Relaxed crystal structures

IrTaNbO7 (R3m), relaxed in r2SCAN+rVV10:
{"group": "R3m", "cell": {"a": 5.711, "c": 14.825}, "sites": [["Ir", "3a", 0, 0, 0], ["Ta", "3a", 0, 0, 0.2781], ["Nb", "3a", 0, 0, 0.7913], ["O", "3a", 0, 0, 0.3943], ["O", "9b", 0.1478, 0.8522, 0.9085], ["O", "9b", 0.1639, 0.8361, 0.7331]]}

IrTaNbO7 (Cc), relaxed in r2SCAN+rVV10:
{"group": "Cc", "cell": {"a": 17.475, "b": 4.782, "c": 5.467, "beta": 90.86}, "sites": [["Ir", "4a", 0.25, 0.2484, 0], ["Ta", "4a", 0.4012, 0.2465, 0.6729], ["Nb", "4a", 0.0978, 0.2594, 0.3374], ["O", "4a", 0.2905, 0.5722, 0.1938], ["O", "4a", 0.2098, 0.9281, 0.8056], ["O", "4a", 0.3539, 0.0646, 0.9906], ["O", "4a", 0.1472, 0.4329, 0.0072], ["O", "4a", 0.4241, 0.5601, 0.8927], ["O", "4a", 0.0764, 0.9419, 0.1075], ["O", "4a", 0.4999, 0.0914, 0.7477]]}

IrTaNbO7 (P21/c), relaxed in r2SCAN+rVV10:
{"group": "P2_1/c", "cell": {"a": 34.931, "b": 4.76, "c": 5.474, "beta": 91.52}, "sites": [["Ir", "4e", 0.0357, 0.0004, 0.8321], ["Ir", "4e", 0.1067, 0.0017, 0.4961], ["Ta", "4e", 0.1828, -0.0041, 0.1715], ["Nb", "4e", 0.2814, 0.9865, 0.3413], ["Nb", "4e", 0.3614, 0.0134, -0.0034], ["Ta", "4e", 0.4602, 0.0067, 0.1631], ["O", "4e", 0.0152, 0.684, 0.6319], ["O", "4e", 0.056, 0.3158, 0.031], ["O", "4e", 0.0866, 0.6832, 0.2964], ["O", "4e", 0.1276, 0.3218, 0.692], ["O", "4e", 0.1585, 0.8135, 0.4832], ["O", "4e", 0.1944, 0.3097, 0.3926], ["O", "4e", 0.232, 0.8394, 0.2502], ["O", "4e", 0.2706, 0.3105, 0.1099], ["O", "4e", 0.306, 0.8259, 0.0092], ["O", "4e", 0.3369, 0.1741, 0.3287], ["O", "4e", 0.3722, 0.6893, 0.2279], ["O", "4e", 0.4108, 0.1593, 0.0873], ["O", "4e", 0.4492, 0.6882, 0.9431], ["O", "4e", 0.4843, 0.1754, 0.8424]]}

IrTaNbO7 (Cm), relaxed in r2SCAN+rVV10:
{"group": "Cm", "cell": {"a": 20.505, "b": 3.831, "c": 11.902, "beta": 119.96}, "sites": [["Ta", "2a", 0, 0, 0], ["Ta", "2a", 0.1721, 0, -0.0424], ["Ta", "2a", 0.8158, 0, -0.004], ["Nb", "2a", 0.2802, 0, 0.3331], ["Nb", "2a", 0.7041, 0, 0.6172], ["Nb", "2a", 0.8899, 0, 0.6147], ["Ir", "2a", 0.105, 0, 0.3625], ["Ir", "2a", 0.9144, 0, 0.36], ["Ir", "2a", 0.0714, 0, 0.5918], ["O", "2a", 0.4934, 0, -0.0239], ["O", "2a", 0.7023, 0, -0.0254], ["O", "2a", 0.2854, 0, -0.0244], ["O", "2a", 0.619, 0, 0.3916], ["O", "2a", 0.3649, 0, 0.5581], ["O", "2a", 0.8154, 0, 0.3719], ["O", "2a", 0.169, 0, 0.5732], ["O", "2a", 0.3972, 0, 0.3593], ["O", "2a", 0.5894, 0, 0.5932], ["O", "2a", 0.093, 0, -0.0119], ["O", "2a", 0.8939, 0, -0.037], ["O", "2a", 0.0442, 0, 0.1778], ["O", "2a", 0.946, 0, 0.7829], ["O", "2a", 0.1981, 0, 0.3513], ["O", "2a", 0.7845, 0, 0.5918], ["O", "2a", 0.0211, 0, 0.4013], ["O", "2a", 0.9656, 0, 0.5572], ["O", "2a", 0.2412, 0, 0.1622], ["O", "2a", 0.746, 0, 0.787], ["O", "2a", 0.8683, 0, 0.1727], ["O", "2a", 0.1198, 0, 0.78]]}

IrTaNbO7 (Pna21), relaxed in r2SCAN+rVV10:
{"group": "Pna2_1", "cell": {"a": 5.594, "b": 4.676, "c": 17.597}, "sites": [["Ir", "4a", 0.251, -0.0018, 0], ["Ta", "4a", 0.9536, -0.0018, 0.1511], ["Nb", "4a", 0.9468, 0.0069, 0.8478], ["O", "4a", 0.4868, 0.2703, 0.046], ["O", "4a", 0.4913, 0.735, 0.9543], ["O", "4a", 0.2447, 0.7846, 0.1003], ["O", "4a", 0.2507, 0.2135, 0.9007], ["O", "4a", 0.1945, 0.2807, 0.1775], ["O", "4a", 0.1997, 0.7245, 0.8232], ["O", "4a", -0.0008, 0.8285, 0.2497]]}

IrTaNbO7 (Pna21), relaxed in r2SCAN+rVV10:
{"group": "Pna2_1", "cell": {"a": 5.464, "b": 4.787, "c": 17.632}, "sites": [["Ir", "4a", 0.0026, -0.0014, 0], ["Ta", "4a", 0.6764, -0.0035, 0.1498], ["Nb", "4a", 0.3412, 0.0092, 0.8493], ["O", "4a", 0.1951, 0.3223, 0.0395], ["O", "4a", 0.8094, 0.678, 0.9607], ["O", "4a", 0.9921, 0.8142, 0.1033], ["O", "4a", 0.0113, 0.1828, 0.8977], ["O", "4a", 0.8927, 0.3085, 0.1714], ["O", "4a", 0.114, 0.6931, 0.8291], ["O", "4a", 0.7192, 0.8477, 0.2499]]}

IrTaNbO7 (P1), relaxed in r2SCAN+rVV10:
{"group": "P1", "cell": {"a": 9.174, "b": 4.77, "c": 5.461, "alpha": 89.63, "beta": 91.51, "gamma": 75.01}, "sites": [["Ir", "1a", 0.5, 0.998, 0], ["Ir", "1a", 0.7864, 0.8543, 0.7008], ["Ta", "1a", 0.1955, 0.1575, 0.3053], ["Ta", "1a", 0.5011, 0.5099, 0.499], ["Nb", "1a", 0.8125, 0.328, 0.1926], ["Nb", "1a", 0.184, 0.6446, 0.8085], ["O", "1a", 0.5715, 0.2848, 0.2043], ["O", "1a", 0.427, 0.7103, 0.8003], ["O", "1a", 0.7035, 0.7152, 0.9964], ["O", "1a", 0.2925, 0.2862, -0.0046], ["O", "1a", 0.8466, 0.1303, 0.9049], ["O", "1a", 0.1532, 0.8653, 0.0922], ["O", "1a", -0.0032, 0.6015, 0.7417], ["O", "1a", 0.5805, 0.1257, 0.7021], ["O", "1a", 0.4174, 0.8683, 0.3045], ["O", "1a", 0.7021, 0.577, 0.4978], ["O", "1a", 0.2986, 0.4198, 0.4953], ["O", "1a", 0.8461, 0.0141, 0.4048], ["O", "1a", 0.1586, 0.9826, 0.5919], ["O", "1a", 0.0036, 0.4154, 0.2435]]}

IrTaNbO7 (P21/c), relaxed in r2SCAN+rVV10:
{"group": "P2_1/c", "cell": {"a": 17.458, "b": 4.763, "c": 5.472, "beta": 91.27}, "sites": [["Ir", "4e", 0.0707, 0.0025, 0.832], ["Nb", "4e", 0.2235, 0.9911, 0.4963], ["Ta", "4e", 0.4204, 0.9929, 0.6641], ["O", "4e", 0.0311, 0.6832, 0.634], ["O", "4e", 0.1126, 0.322, 0.0278], ["O", "4e", 0.1738, 0.8168, 0.8221], ["O", "4e", 0.2461, 0.3082, 0.7278], ["O", "4e", 0.3216, 0.8397, 0.5893], ["O", "4e", 0.3984, 0.3114, 0.4443], ["O", "4e", 0.4687, 0.8246, 0.3428]]}
